Relaxed structures: PtO2 on BiITe

In the stack, the two sheets are strained by up to about 3% to share a cell.

The stack (Bi7I7O26Pt13Te7), relaxed in r2SCAN+rVV10:
60
Lattice="11.3825 0 0 -5.6912 9.8575 0 0 0 22.7406" pbc="T T F"
I 4.878 0.942 6.977
I 0.814 2.346 6.977
I 8.127 3.754 6.976
I 4.066 5.161 6.978
I 0.002 6.572 6.973
I -4.067 7.982 6.976
I 3.253 9.388 6.979
Bi 0.001 -0.001 9.08
Bi 7.318 1.41 9.08
Bi 3.252 2.816 9.082
Bi -0.813 4.225 9.071
Bi 6.504 5.634 9.077
Bi 2.437 7.041 9.077
Bi -1.626 8.449 9.072
Te 2.442 0.462 10.817
Te 9.756 1.885 10.815
Te 5.695 3.29 10.822
Te 1.614 4.697 10.811
Te -2.432 6.105 10.799
Te 4.88 7.511 10.818
Te 0.81 8.909 10.81
O 9.941 0.67 13.869
O 1.62 1.437 13.867
O 4.686 2.189 13.867
O 7.751 2.952 13.864
O -0.565 3.71 13.863
O 2.504 4.466 13.87
O 5.565 5.225 13.864
O -2.757 5.983 13.877
O 0.31 6.741 13.863
O 3.369 7.501 13.866
O 6.443 8.26 13.864
O -1.879 9.014 13.865
O 1.189 9.779 13.871
Pt 0.31 0.17 14.794
Pt 3.374 0.928 14.791
Pt 6.439 1.688 14.794
Pt 9.503 2.446 14.788
Pt 1.185 3.203 14.792
Pt 4.252 3.961 14.794
Pt 7.314 4.719 14.795
Pt -1.001 5.478 14.793
Pt 2.061 6.236 14.793
Pt 5.126 6.995 14.787
Pt -3.193 7.754 14.796
Pt -0.127 8.51 14.791
Pt 2.937 9.268 14.797
O 5.125 0.422 15.717
O 8.191 1.184 15.718
O -0.13 1.939 15.716
O 2.937 2.697 15.716
O 6.002 3.455 15.72
O -2.316 4.213 15.717
O 0.749 4.973 15.718
O 3.814 5.733 15.716
O 6.873 6.49 15.717
O -1.439 7.247 15.718
O 1.621 8.003 15.719
O 4.691 8.761 15.718
O -3.631 9.524 15.719
